Relaxed structures from a DFT study of Hf on Si's site in GeSi3 (P-4m2)

They can include metastable forms and reference structures, such as a clean host or a free molecule. Learned potentials proposed many of the starting structures, and made any amorphous part.

A periodic cell (Ge12HfSi35), relaxed in r2SCAN:
48
Lattice="-3.8855 -7.7711 -5.4926 3.8855 -7.7711 5.4926 -7.7711 3.8855 5.4926" pbc="T T T"
Ge -3.817 -7.726 -5.387
Si -3.532 -5.852 -3.833
Si -5.69 -5.852 -2.77
Si -5.806 -3.914 -1.452
Si -1.896 -11.719 -1.352
Si -2.161 -7.999 -1.361
Si -5.863 -7.771 -1.403
Si -2.115 -3.639 -1.348
Ge -7.751 -3.951 -0.101
Ge -0.076 -7.774 -0.045
Ge -0.06 -3.848 -0.038
Ge 0.07 -11.728 0.105
Ge -4.006 -7.828 0.105
Ge -3.979 -3.85 0.082
Si -7.681 -1.938 1.127
Si 0.009 -9.696 1.388
Si -7.788 -5.834 1.368
Si -3.899 -5.832 1.412
Si -0.012 -5.808 1.358
Si -0.008 -1.958 1.413
Si -3.9 -1.907 1.434
Si -3.916 -9.767 1.462
Si -1.928 -9.712 2.747
Si -9.709 -5.945 2.74
Si -5.862 -5.833 2.729
Si -1.931 -5.807 2.715
Si 1.942 -5.823 2.745
Si -5.872 -1.921 2.701
Si -5.86 -9.742 2.773
Si -1.944 -1.947 2.766
Hf -9.009 -1.945 3.28
Si -1.888 -7.741 4.037
Si -5.858 -11.686 4.083
Si -5.845 -7.769 4.074
Si 2.004 -7.706 4.136
Si -5.875 -3.877 4.05
Si -1.944 -3.89 4.089
Si -5.887 0.015 4.051
Ge -3.843 -7.699 5.385
Ge 0.024 -7.759 5.488
Ge -3.912 -3.878 5.47
Ge 0.009 -3.901 5.503
Ge -3.937 -0.013 5.471
Si -3.868 -5.824 6.862
Si 0.081 -5.837 6.902
Si -3.896 -1.948 6.88
Si -1.915 -5.825 8.206
Si -5.803 -5.704 8.224

A periodic cell (Ge12HfSi35, charge +2), relaxed in r2SCAN:
48
Lattice="-3.8855 -7.7711 -5.4926 3.8855 -7.7711 5.4926 -7.7711 3.8855 5.4926" pbc="T T T"
Si -5.861 -5.816 -2.781
Hf -1.907 -5.811 -2.056
Si -5.844 -7.77 -1.465
Si -1.934 -11.748 -1.38
Si -5.88 -3.883 -1.418
Si -1.977 -8.268 -1.317
Si -1.965 -3.365 -1.285
Ge -3.93 -7.789 -0.026
Ge -7.791 -3.851 0.034
Ge -3.928 -3.879 -0.026
Si -7.72 -5.852 1.344
Si -3.894 -9.748 1.406
Si -0.05 -9.721 1.379
Si -3.859 -5.836 1.387
Si -0.033 -5.835 1.362
Si -3.858 -1.911 1.391
Si -0.005 -1.935 1.359
Si 0.058 -13.597 1.53
Si -7.824 -1.93 1.493
Si -9.686 -6.023 2.604
Si -5.837 -9.709 2.742
Si -1.964 -9.696 2.75
Si -5.819 -5.852 2.729
Si -1.939 -5.839 2.739
Si -1.915 -1.955 2.712
Si -5.808 -1.949 2.704
Si -5.801 -3.892 4.035
Si -5.799 0.001 4.037
Si -5.821 -11.643 4.093
Si -5.824 -7.782 4.095
Si -1.965 -7.768 4.099
Si 1.945 -7.68 4.116
Si -1.938 -3.885 4.053
Ge -7.763 -3.893 5.424
Ge -7.747 -0.004 5.429
Ge -7.743 -11.609 5.507
Ge -7.75 -7.809 5.516
Ge -3.903 -7.787 5.519
Ge -0.016 -7.754 5.476
Ge -3.873 -3.882 5.452
Ge -0.015 -3.894 5.471
Ge -3.87 -0.016 5.452
Si -3.862 -5.806 6.851
Si -0.035 -5.822 6.891
Si -3.866 -1.948 6.854
Si -5.833 -5.632 8.103
Si -1.962 -5.808 8.237
Si -5.815 -1.945 8.167

A periodic cell (Ge12HfSi35, charge -2), relaxed in r2SCAN:
48
Lattice="-3.8855 -7.7711 -5.4926 3.8855 -7.7711 5.4926 -7.7711 3.8855 5.4926" pbc="T T T"
Ge -3.855 -7.642 -5.367
Si -3.66 -5.837 -3.614
Si -1.958 -9.656 -2.738
Si -5.862 -5.839 -2.738
Si -2.273 -4.249 -1.951
Si -2.283 -7.408 -1.938
Si -1.885 -11.621 -1.358
Si -5.886 -7.77 -1.386
Si -5.894 -3.901 -1.404
Ge -3.863 -7.761 -0.082
Ge -3.867 -3.938 -0.12
Ge -7.806 -3.852 0.001
Ge -0.141 -3.797 0.041
Ge 0.045 -11.781 0.114
Ge -0.15 -7.855 0.061
Si -3.803 -1.98 1.286
Si -0.002 -9.774 1.418
Si -3.902 -9.692 1.365
Si -7.813 -5.812 1.387
Si -3.923 -5.83 1.354
Si -7.874 -1.945 1.443
Si 0.016 -1.891 1.409
Si 0.026 -5.798 1.495
Si -5.716 -1.947 2.609
Si -5.834 -9.71 2.734
Si -1.969 -9.735 2.736
Si -5.846 -5.833 2.725
Si -1.973 -5.821 2.714
Si -1.939 -1.935 2.742
Si 1.926 -9.767 2.755
Si 1.96 -5.821 2.808
Si -1.964 -7.769 4.039
Hf -7.981 -1.947 4.033
Si -5.842 -0.014 4.03
Si -5.867 -11.648 4.091
Si -5.853 -7.766 4.09
Si 1.995 -7.793 4.126
Si -5.837 -3.885 4.057
Si -1.961 -3.891 4.066
Ge -0.005 -7.761 5.449
Ge -3.877 -7.803 5.481
Ge -3.907 -3.888 5.496
Ge 0.001 -3.879 5.472
Ge -3.94 -0.004 5.494
Si -3.927 -5.851 6.878
Si -0.016 -5.827 6.869
Si -3.912 -1.943 6.898
Si -1.967 -5.818 8.216

A periodic cell (Ge12HfSi35, charge -2, atomic moments summing to 0.7 μB), relaxed in r2SCAN:
48
Lattice="-3.8855 -7.7711 -5.4926 3.8855 -7.7711 5.4926 -7.7711 3.8855 5.4926" pbc="T T T"
Ge -3.868 -7.655 -5.384
Si -3.626 -5.838 -3.694
Si -5.831 -5.832 -2.77
Si -1.942 -9.663 -2.72
Si -2.198 -7.44 -1.836
Si -2.174 -4.195 -1.826
Si -1.9 -11.634 -1.377
Si -5.89 -7.759 -1.401
Si -5.884 -3.906 -1.414
Ge -3.879 -7.768 -0.081
Ge -3.874 -3.93 -0.098
Ge -0.127 -7.905 0.041
Ge -7.803 -3.857 -0.004
Ge -0.118 -3.748 0.018
Ge 0.027 -11.775 0.111
Si -3.823 -1.971 1.307
Si 0.005 -9.783 1.444
Si -3.907 -9.695 1.359
Si -7.815 -5.816 1.379
Si -3.928 -5.842 1.352
Si -0.004 -5.808 1.442
Si -7.947 -1.952 1.426
Si 0.021 -1.884 1.429
Si -5.764 -1.949 2.6
Si -5.841 -9.712 2.741
Si -1.976 -9.727 2.741
Si -5.861 -5.849 2.722
Si -1.979 -5.829 2.711
Si -1.946 -1.937 2.748
Si 1.938 -9.746 2.786
Si 1.942 -5.813 2.773
Si -5.83 -3.917 4.037
Si -5.836 0.019 4.015
Si -5.868 -11.65 4.091
Si -5.864 -7.777 4.091
Si -1.973 -7.765 4.055
Si 1.972 -7.768 4.115
Si -1.962 -3.898 4.068
Hf -7.929 -1.954 4.055
Ge -3.898 -7.806 5.488
Ge -0.016 -7.753 5.46
Ge -3.911 -3.895 5.486
Ge -0.001 -3.882 5.47
Ge -3.94 0.002 5.487
Si -3.93 -5.849 6.873
Si -0.018 -5.82 6.877
Si -3.912 -1.942 6.882
Si -1.978 -5.807 8.213

A periodic cell (Ge12HfSi35, charge -4), relaxed in r2SCAN:
48
Lattice="-3.8855 -7.7711 -5.4926 3.8855 -7.7711 5.4926 -7.7711 3.8855 5.4926" pbc="T T T"
Ge -3.864 -7.656 -5.36
Si -3.577 -5.847 -3.637
Si -5.811 -5.836 -2.756
Si -1.951 -9.638 -2.716
Si -2.235 -7.377 -1.913
Si -2.203 -4.254 -1.918
Si -1.866 -11.615 -1.383
Si -5.884 -7.766 -1.391
Si -5.885 -3.912 -1.41
Ge -3.855 -7.768 -0.081
Ge -3.854 -3.949 -0.11
Ge -3.862 -11.643 -0.026
Ge -7.81 -3.853 -0.001
Ge -0.128 -3.744 0.004
Ge 0.052 -11.785 0.122
Ge -0.13 -7.892 0.07
Si -3.852 -1.99 1.313
Si 0.032 -9.778 1.444
Si -3.904 -9.688 1.367
Si -7.819 -5.817 1.382
Si -3.939 -5.843 1.361
Si 0.018 -1.904 1.424
Si -0.014 -5.798 1.453
Si -8.038 -1.963 1.451
Si -5.798 -1.925 2.607
Si -5.844 -9.711 2.744
Si -1.959 -9.733 2.743
Si -5.862 -5.842 2.728
Si -1.986 -5.837 2.719
Si -1.948 -1.941 2.749
Si 1.965 -9.763 2.803
Si 1.935 -5.805 2.791
Si -5.843 -3.915 4.023
Si -5.836 0.034 3.984
Si -5.877 -11.648 4.084
Si -5.864 -7.773 4.077
Si -1.977 -7.766 4.054
Si 1.991 -7.777 4.111
Si -1.956 -3.901 4.067
Hf -7.923 -1.958 4.073
Ge -3.903 -7.82 5.501
Ge -0.008 -7.766 5.459
Ge -3.919 -3.899 5.48
Ge -3.951 0.013 5.484
Si -3.922 -5.846 6.869
Si 0.002 -5.825 6.869
Si -3.922 -1.935 6.879
Si -1.964 -5.799 8.204

A periodic cell (Ge12HfSi35, charge -4, atomic moments summing to 0.6 μB), relaxed in r2SCAN:
48
Lattice="-3.8855 -7.7711 -5.4926 3.8855 -7.7711 5.4926 -7.7711 3.8855 5.4926" pbc="T T T"
Ge -3.856 -7.644 -5.364
Si -3.63 -5.831 -3.615
Si -1.94 -9.644 -2.697
Si -5.845 -5.833 -2.746
Si -2.267 -4.279 -1.974
Si -2.255 -7.409 -1.915
Si -1.881 -11.624 -1.372
Si -5.89 -7.763 -1.393
Si -5.899 -3.902 -1.41
Ge -3.862 -7.765 -0.082
Ge -3.862 -3.943 -0.129
Ge -3.873 -11.651 -0.019
Ge -7.808 -3.855 0.005
Ge 0.036 -11.774 0.11
Ge -0.108 -7.864 0.068
Ge -0.156 -3.779 0.083
Si -3.814 -1.994 1.306
Si 0 -9.765 1.416
Si -3.903 -9.689 1.364
Si -7.818 -5.812 1.391
Si -3.922 -5.833 1.358
Si -7.911 -1.951 1.442
Si 0.039 -1.885 1.43
Si 0.025 -5.787 1.478
Si -5.748 -1.935 2.59
Si -5.842 -9.711 2.742
Si -1.965 -9.734 2.737
Si -5.852 -5.829 2.722
Si -1.963 -5.835 2.717
Si 1.924 -9.78 2.765
Si 1.957 -5.827 2.806
Si -1.93 -1.933 2.751
Si -5.85 -3.886 4.025
Si -5.866 0 4.01
Si -5.873 -11.653 4.089
Si -5.865 -7.765 4.075
Si -1.966 -7.774 4.054
Si 2.005 -7.804 4.1
Si -1.955 -3.901 4.067
Hf -7.962 -1.929 4.056
Ge -3.892 -7.81 5.489
Ge 0.012 -7.772 5.457
Ge -3.919 -3.881 5.478
Ge -3.96 0.009 5.483
Si -3.934 -5.84 6.87
Si -0.015 -5.828 6.872
Si -3.919 -1.938 6.892
Si -1.974 -5.817 8.214

A periodic cell (Ge12HfSi35, charge -3, atomic moments summing to 0.3 μB), relaxed in r2SCAN:
48
Lattice="-3.8855 -7.7711 -5.4926 3.8855 -7.7711 5.4926 -7.7711 3.8855 5.4926" pbc="T T T"
Ge -3.86 -7.654 -5.359
Si -3.623 -5.836 -3.623
Si -1.948 -9.656 -2.719
Si -5.839 -5.842 -2.746
Si -2.246 -7.41 -1.911
Si -2.246 -4.264 -1.941
Si -1.879 -11.628 -1.368
Si -5.883 -7.772 -1.385
Si -5.892 -3.913 -1.403
Ge -3.856 -7.775 -0.078
Ge -3.862 -3.951 -0.114
Ge -7.811 -3.858 0
Ge -0.125 -3.783 0.043
Ge 0.044 -11.789 0.117
Ge -0.149 -7.877 0.063
Si -3.825 -1.994 1.304
Si 0.007 -9.781 1.428
Si -3.905 -9.7 1.371
Si -7.814 -5.821 1.385
Si -3.927 -5.844 1.359
Si -7.944 -1.962 1.449
Si 0.024 -1.901 1.423
Si 0.006 -5.808 1.481
Si -5.76 -1.94 2.607
Si -5.843 -9.716 2.741
Si -1.967 -9.742 2.743
Si -5.852 -5.844 2.726
Si -1.978 -5.833 2.721
Si -1.94 -1.942 2.748
Si 1.937 -9.773 2.772
Si 1.946 -5.827 2.805
Si -1.971 -7.774 4.048
Si -5.843 -3.904 4.032
Si -5.839 0.003 4.007
Si -5.876 -11.652 4.089
Si -5.86 -7.776 4.085
Si 1.992 -7.798 4.123
Si -1.962 -3.9 4.071
Hf -7.95 -1.95 4.058
Ge -3.89 -7.82 5.492
Ge -0.009 -7.771 5.458
Ge -3.92 -3.901 5.488
Ge 0.009 -3.885 5.473
Ge -3.946 -0.004 5.49
Si -3.928 -5.856 6.874
Si -0.012 -5.833 6.874
Si -3.921 -1.949 6.89
Si -1.971 -5.815 8.215

A periodic cell (Ge12HfSi35, charge -3, atomic moments summing to 1 μB), relaxed in r2SCAN:
48
Lattice="-3.8855 -7.7711 -5.4926 3.8855 -7.7711 5.4926 -7.7711 3.8855 5.4926" pbc="T T T"
Ge -3.864 -7.638 -5.376
Si -3.634 -5.798 -3.686
Si -5.836 -5.825 -2.768
Si -1.928 -9.672 -2.689
Si -2.218 -4.243 -1.889
Si -2.171 -7.483 -1.79
Si -1.91 -11.65 -1.378
Si -5.888 -7.756 -1.409
Si -5.899 -3.902 -1.413
Ge -3.885 -7.772 -0.071
Ge -3.878 -3.935 -0.118
Ge -0.105 -7.896 0.043
Ge -7.809 -3.86 0.003
Ge 0.011 -11.757 0.099
Ge -0.129 -3.74 0.052
Si -3.812 -1.984 1.306
Si -0.011 -9.77 1.431
Si -3.911 -9.699 1.364
Si -7.816 -5.813 1.387
Si -3.922 -5.837 1.355
Si 0.013 -5.785 1.434
Si -7.91 -1.944 1.416
Si 0.043 -1.868 1.441
Si -5.751 -1.946 2.579
Si -5.848 -9.713 2.748
Si -1.977 -9.729 2.741
Si -5.86 -5.842 2.72
Si -1.962 -5.832 2.71
Si -1.932 -1.933 2.749
Si 1.917 -9.768 2.775
Si 1.946 -5.832 2.775
Si -5.846 -3.903 4.025
Si -5.847 0.008 4.02
Si -5.874 -11.657 4.095
Si -5.869 -7.771 4.084
Si -1.962 -7.769 4.059
Si 1.986 -7.788 4.097
Si -1.963 -3.901 4.068
Hf -7.932 -1.923 4.052
Ge -3.895 -7.799 5.481
Ge 0.005 -7.762 5.464
Ge -3.922 -3.884 5.479
Ge -0.005 -3.89 5.477
Ge -3.943 0.008 5.487
Si -3.94 -5.842 6.872
Si -0.022 -5.826 6.882
Si -3.914 -1.941 6.886
Si -1.985 -5.816 8.218

A periodic cell (Ge12HfSi35, charge -1, atomic moments summing to 0.4 μB), relaxed in r2SCAN:
48
Lattice="-3.8855 -7.7711 -5.4926 3.8855 -7.7711 5.4926 -7.7711 3.8855 5.4926" pbc="T T T"
Si -5.864 -5.844 -2.78
Hf -2.002 -5.798 -2.664
Si -1.961 -11.655 -1.455
Si -5.806 -3.908 -1.451
Si -5.81 -7.762 -1.411
Si -1.919 -7.941 -1.265
Si -1.907 -3.674 -1.242
Ge -3.873 -11.658 0.007
Ge -7.762 -7.762 -0.009
Ge -7.738 -3.902 -0.046
Ge -3.905 -7.801 0.063
Ge -3.912 -3.859 0.051
Si -0.162 -13.613 1.265
Si -7.678 -1.946 1.321
Si -0.001 -9.751 1.42
Si -3.922 -9.744 1.446
Si -7.758 -5.819 1.388
Si -3.877 -5.826 1.417
Si 0.014 -5.812 1.394
Si -3.888 -1.925 1.45
Si 0.023 -1.889 1.454
Si -1.945 -9.716 2.742
Si -9.686 -5.825 2.743
Si -5.824 -5.831 2.741
Si -1.915 -5.811 2.733
Si -5.859 -9.737 2.762
Si -5.826 -1.927 2.762
Si -1.921 -1.935 2.765
Si -1.917 -7.755 4.047
Si 1.918 -7.775 4.035
Si -5.84 -11.678 4.08
Si -5.83 -7.775 4.068
Si -5.831 -3.888 4.075
Si -1.931 -3.884 4.088
Si -5.834 0.017 4.081
Ge -3.856 -7.764 5.447
Ge -7.799 -7.745 5.437
Ge 0.006 -7.783 5.492
Ge -3.886 -3.894 5.485
Ge -7.722 -3.914 5.553
Ge -7.708 0.063 5.565
Si -3.904 -5.844 6.876
Si -0.039 -5.839 6.889
Si -3.893 -1.944 6.876
Si -5.834 -5.825 8.221
Si -1.973 -5.828 8.223
Si -5.829 -1.941 8.225
Ge -3.922 -3.929 10.932

A periodic cell (Ge12HfSi35, charge +1, atomic moments summing to 0.6 μB), relaxed in r2SCAN:
48
Lattice="-3.8855 -7.7711 -5.4926 3.8855 -7.7711 5.4926 -7.7711 3.8855 5.4926" pbc="T T T"
Ge -3.827 -7.716 -5.409
Si -3.571 -5.854 -3.835
Si -5.708 -5.85 -2.781
Si -5.847 -7.768 -1.404
Si -5.813 -3.923 -1.44
Si -1.898 -11.735 -1.343
Si -2.108 -8.071 -1.322
Si -2.076 -3.578 -1.308
Ge -7.752 -3.946 -0.079
Ge -3.874 -11.671 0.008
Ge -0.05 -7.785 -0.025
Ge -0.029 -3.842 -0.03
Ge 0.061 -11.738 0.091
Ge -3.982 -7.82 0.086
Ge -3.969 -3.849 0.066
Si -7.665 -1.934 1.154
Si -0.001 -9.72 1.405
Si -7.769 -5.848 1.378
Si -3.889 -5.829 1.421
Si -0.002 -5.808 1.367
Si -3.888 -1.904 1.444
Si -0.001 -1.939 1.422
Si -3.91 -9.766 1.464
Si -9.699 -5.968 2.723
Si -5.848 -5.838 2.738
Si -1.92 -5.806 2.717
Si -5.859 -1.923 2.707
Si -5.853 -9.735 2.768
Si -1.936 -9.715 2.753
Si -1.935 -1.944 2.761
Hf -9.076 -1.944 3.282
Si -1.892 -7.737 4.048
Si -5.849 -11.681 4.095
Si -5.841 -7.773 4.089
Si 1.994 -7.705 4.144
Si -5.866 -3.881 4.059
Si -1.937 -3.888 4.094
Si -5.863 0.02 4.062
Ge -3.845 -7.705 5.399
Ge 0.02 -7.759 5.488
Ge -3.904 -3.873 5.466
Ge -3.913 -0.017 5.469
Si -3.865 -5.814 6.867
Si 0.063 -5.835 6.914
Si -3.888 -1.948 6.883
Si -1.922 -5.82 8.211
Si -5.807 -5.694 8.204
Si -5.82 -1.944 8.227

A periodic cell (Ge12HfSi35), relaxed in r2SCAN:
48
Lattice="-3.8855 -7.7711 -5.4926 3.8855 -7.7711 5.4926 -7.7711 3.8855 5.4926" pbc="T T T"
Si -1.963 -9.674 -2.775
Si -6.072 -6.001 -2.705
Si -1.998 -11.623 -1.497
Si -5.865 -3.953 -1.442
Si -1.863 -3.887 -1.407
Si -5.887 -7.865 -1.343
Si -1.901 -7.828 -1.339
Ge -3.867 -3.905 -0.065
Ge -3.892 -7.789 -0.007
Ge -7.788 -3.897 -0.006
Ge 0.03 -3.832 0.051
Ge -0.028 -15.195 0.217
Si -3.86 -5.825 1.346
Si 0.025 -9.796 1.448
Si -3.888 -9.742 1.374
Si -7.772 -5.831 1.4
Si 0.012 -5.835 1.408
Si -3.861 -1.966 1.379
Si -7.667 -1.947 1.373
Si -0.004 -1.794 1.389
Hf -0.013 -12.883 1.871
Si -1.964 -9.762 2.738
Si -5.816 -9.721 2.73
Si -1.94 -5.856 2.73
Si -5.785 -5.775 2.679
Si -1.931 -1.976 2.735
Si -5.777 -1.934 2.747
Si 1.968 -9.689 2.807
Si 1.935 -5.852 2.757
Si -9.46 -2.028 2.842
Si -5.733 -7.72 3.969
Si -1.948 -7.803 4.068
Si -5.815 -3.884 4.08
Si -1.942 -3.914 4.067
Si -5.831 0.018 4.087
Si -5.906 -11.593 4.16
Si 1.972 -7.722 4.184
Ge -7.736 -7.731 5.186
Ge -3.881 -7.762 5.494
Ge -0.032 -7.78 5.502
Ge -7.738 -3.938 5.533
Ge -3.879 -3.888 5.488
Ge -0.001 -3.905 5.476
Ge -3.924 -0.033 5.544
Si -3.92 -5.818 6.895
Si -0.144 -5.833 6.89
Si -3.902 -1.97 6.916
Si -2.032 -5.773 8.289

A periodic cell (Ge12HfSi35, charge -2), relaxed in r2SCAN:
48
Lattice="-3.8855 -7.7711 -5.4926 3.8855 -7.7711 5.4926 -7.7711 3.8855 5.4926" pbc="T T T"
Hf -2.998 -5.771 -3.339
Si -5.707 -5.876 -2.825
Si -1.99 -9.778 -2.726
Si -2.13 -7.795 -1.557
Si -2.073 -3.807 -1.523
Si -1.876 -11.698 -1.362
Si -5.928 -7.763 -1.413
Si -5.879 -3.942 -1.445
Ge -0.135 -7.83 -0.055
Ge -7.838 -3.925 -0.097
Ge -3.973 -7.812 -0.014
Ge -3.948 -3.874 -0.022
Ge -0.108 -3.824 -0.032
Ge 0.07 -15.331 0.154
Si -7.949 -1.923 1.203
Si -3.912 -5.837 1.344
Si -0.017 -5.835 1.333
Si -0.01 -9.79 1.385
Si -3.914 -9.745 1.388
Si -7.854 -5.827 1.367
Si -3.979 -1.943 1.401
Si -0.057 -1.875 1.404
Si -1.959 -9.753 2.73
Si -5.868 -9.722 2.713
Si -5.871 -5.808 2.664
Si -1.954 -5.831 2.688
Si 1.903 -5.826 2.733
Si -6.026 -1.924 2.706
Si -2.01 -1.93 2.738
Si -8.522 -1.915 3.538
Si -5.918 -11.68 4.036
Si -1.927 -7.778 4.028
Si -5.883 -7.737 4.01
Si -5.92 -3.89 4.036
Si -1.963 -3.889 4.05
Si -5.921 0.034 4.048
Si 2.021 -7.711 4.139
Ge -3.909 -7.723 5.367
Ge -3.938 -3.886 5.439
Ge 0.009 -7.782 5.457
Ge -0.001 -3.916 5.463
Ge -3.977 -0.005 5.47
Ge -7.678 -7.988 5.593
Si -3.904 -5.83 6.842
Si 0.047 -5.854 6.871
Si -3.935 -1.953 6.862
Si -1.935 -5.826 8.171
Si -5.826 -5.738 8.235

A periodic cell (Ge12HfSi35, charge -2, atomic moments summing to 0.9 μB), relaxed in r2SCAN:
48
Lattice="-3.8855 -7.7711 -5.4926 3.8855 -7.7711 5.4926 -7.7711 3.8855 5.4926" pbc="T T T"
Hf -3.019 -5.904 -3.504
Si -5.677 -5.866 -2.802
Si -1.988 -9.75 -2.73
Si -2.083 -7.808 -1.453
Si -2.086 -3.86 -1.528
Si -1.887 -11.674 -1.354
Si -5.916 -7.754 -1.404
Si -5.868 -3.945 -1.44
Ge -7.832 -3.91 -0.093
Ge -3.969 -7.798 0.025
Ge -0.1 -7.785 -0.003
Ge -3.947 -3.874 -0.007
Ge -0.122 -3.807 -0.046
Ge 0.042 -11.808 0.148
Si -7.893 -1.906 1.201
Si -0.022 -5.79 1.349
Si -3.928 -9.742 1.414
Si -0.027 -9.749 1.374
Si -7.847 -5.813 1.369
Si -3.919 -5.818 1.377
Si -3.942 -1.938 1.399
Si -0.044 -1.862 1.392
Si -5.881 -9.725 2.731
Si -1.959 -9.747 2.742
Si -5.879 -5.817 2.687
Si -1.952 -5.816 2.71
Si -5.981 -1.928 2.684
Si -1.986 -1.919 2.742
Si 1.899 -5.821 2.751
Si -8.574 -1.958 3.476
Si -5.895 -11.71 4.009
Si -1.925 -7.769 4.029
Si -5.922 -7.743 4.036
Si -5.93 -3.884 4.034
Si -5.929 0.023 4.04
Si 1.997 -7.762 4.099
Si -1.97 -3.877 4.062
Ge -3.916 -7.713 5.355
Ge -3.953 -3.88 5.442
Ge -7.717 -11.506 5.537
Ge 0.018 -7.779 5.459
Ge -0.006 -3.9 5.476
Ge -3.983 -0.007 5.476
Si -3.907 -5.83 6.837
Si 0.076 -5.849 6.873
Si -3.949 -1.952 6.87
Si -1.921 -5.848 8.148
Si -5.847 -5.783 8.205

A periodic cell (Ge12HfSi35, charge -4, atomic moments summing to 0.8 μB), relaxed in r2SCAN:
48
Lattice="-3.8855 -7.7711 -5.4926 3.8855 -7.7711 5.4926 -7.7711 3.8855 5.4926" pbc="T T T"
Ge -3.831 -7.59 -5.328
Hf -2.898 -5.815 -3.392
Si -5.622 -5.875 -2.839
Si -1.997 -9.781 -2.726
Si -2.172 -7.772 -1.58
Si -2.123 -3.866 -1.573
Si -5.864 -3.958 -1.462
Si -1.87 -11.694 -1.361
Si -5.912 -7.755 -1.425
Ge -0.158 -7.794 -0.066
Ge -7.822 -3.923 -0.099
Ge -0.126 -3.83 -0.064
Ge -3.971 -7.812 0.007
Ge -3.941 -3.858 -0.01
Ge 0.063 -11.841 0.166
Si -7.979 -1.921 1.197
Si -0.016 -5.817 1.331
Si -3.932 -9.744 1.412
Si -0.017 -9.737 1.364
Si -7.852 -5.819 1.374
Si -3.926 -5.825 1.356
Si -3.982 -1.928 1.416
Si -0.052 -1.905 1.378
Si -1.95 -9.751 2.729
Si -5.877 -9.728 2.744
Si 1.932 -9.643 2.74
Si -5.877 -5.809 2.687
Si -1.954 -5.827 2.69
Si -6.031 -1.91 2.692
Si -1.998 -1.93 2.733
Si 1.901 -5.831 2.755
Si -8.521 -1.938 3.543
Si -5.929 -11.702 4.05
Si -1.922 -7.771 4.016
Si -5.912 -7.733 4.04
Si -5.933 -3.87 4.03
Si -5.919 0.031 4.043
Si 2.024 -7.737 4.123
Si -1.967 -3.885 4.053
Ge -3.9 -7.719 5.361
Ge -3.949 -3.888 5.446
Ge 0.016 -7.784 5.456
Ge 0.001 -3.91 5.476
Ge -3.969 0.003 5.471
Si -3.902 -5.838 6.846
Si 0.082 -5.86 6.883
Si -3.94 -1.945 6.87
Si -1.919 -5.831 8.164

A periodic cell (Ge12HfSi35, charge -3, atomic moments summing to 0.4 μB), relaxed in r2SCAN:
48
Lattice="-3.8855 -7.7711 -5.4926 3.8855 -7.7711 5.4926 -7.7711 3.8855 5.4926" pbc="T T T"
Hf -2.926 -5.829 -3.391
Si -5.645 -5.887 -2.832
Si -1.999 -9.757 -2.719
Si -2.108 -3.847 -1.57
Si -2.157 -7.774 -1.538
Si -5.86 -3.962 -1.455
Si -1.878 -11.682 -1.357
Si -5.924 -7.764 -1.409
Ge -7.823 -3.917 -0.1
Ge -0.13 -3.806 -0.066
Ge -3.978 -7.822 0.02
Ge -0.14 -7.785 -0.046
Ge -3.942 -3.884 -0.014
Ge 0.077 -15.347 0.124
Ge 0.05 -11.843 0.166
Si -7.949 -1.907 1.19
Si -0.021 -5.794 1.33
Si -3.93 -9.757 1.415
Si -0.019 -9.744 1.364
Si -7.855 -5.809 1.379
Si -3.929 -5.836 1.368
Si -3.972 -1.953 1.4
Si -0.055 -1.872 1.39
Si -1.952 -9.761 2.732
Si -5.878 -9.735 2.734
Si -5.882 -5.819 2.69
Si -1.955 -5.83 2.691
Si 1.896 -5.817 2.746
Si -6.023 -1.922 2.699
Si -2.002 -1.933 2.739
Si -8.509 -1.944 3.525
Si -5.909 -11.706 4.032
Si -1.922 -7.78 4.017
Si -5.921 -7.749 4.038
Si -5.926 -3.884 4.038
Si -5.919 0.031 4.044
Si 2.023 -7.727 4.12
Si -1.967 -3.891 4.052
Ge -3.907 -7.711 5.35
Ge -3.946 -3.879 5.442
Ge 0.017 -7.788 5.455
Ge -0.005 -3.914 5.471
Ge -3.977 0.007 5.48
Si -3.903 -5.826 6.837
Si 0.079 -5.86 6.875
Si -3.942 -1.946 6.87
Si -5.835 -5.751 8.221
Si -1.92 -5.837 8.156

A periodic cell (Ge12HfSi35, charge -3, atomic moments summing to 1.3 μB), relaxed in r2SCAN:
48
Lattice="-3.8855 -7.7711 -5.4926 3.8855 -7.7711 5.4926 -7.7711 3.8855 5.4926" pbc="T T T"
Ge -3.848 -7.605 -5.362
Hf -2.952 -5.837 -3.449
Si -5.647 -5.868 -2.826
Si -1.985 -9.768 -2.729
Si -2.113 -7.786 -1.508
Si -5.872 -3.948 -1.459
Si -2.091 -3.875 -1.523
Si -1.886 -11.686 -1.36
Si -5.915 -7.753 -1.425
Ge -7.829 -3.927 -0.101
Ge -3.972 -7.795 0.008
Ge -0.121 -7.796 -0.031
Ge -3.95 -3.867 -0.009
Ge -0.111 -3.819 -0.044
Ge 0.057 -11.811 0.138
Si -7.949 -1.929 1.202
Si -0.029 -5.809 1.349
Si -3.924 -9.738 1.404
Si -0.013 -9.742 1.378
Si -7.852 -5.822 1.364
Si -3.929 -5.821 1.368
Si -3.96 -1.927 1.403
Si -0.045 -1.892 1.391
Si -5.873 -9.725 2.731
Si -1.952 -9.745 2.732
Si -5.885 -5.81 2.685
Si -1.963 -5.828 2.706
Si 1.903 -5.832 2.747
Si -5.997 -1.915 2.666
Si -1.993 -1.929 2.736
Si -8.532 -1.949 3.527
Si -5.923 -11.696 4.038
Si -1.927 -7.774 4.027
Si -5.911 -7.736 4.03
Si -5.935 -3.867 4.021
Si -5.929 0.024 4.029
Si 2.004 -7.753 4.118
Si -1.97 -3.884 4.058
Ge -3.913 -7.725 5.364
Ge -3.954 -3.882 5.442
Ge 0.011 -7.777 5.46
Ge -0.006 -3.906 5.48
Ge -3.98 -0.004 5.464
Si -3.902 -5.836 6.835
Si 0.075 -5.854 6.883
Si -3.94 -1.944 6.865
Si -5.829 -5.781 8.228
Si -1.926 -5.831 8.159
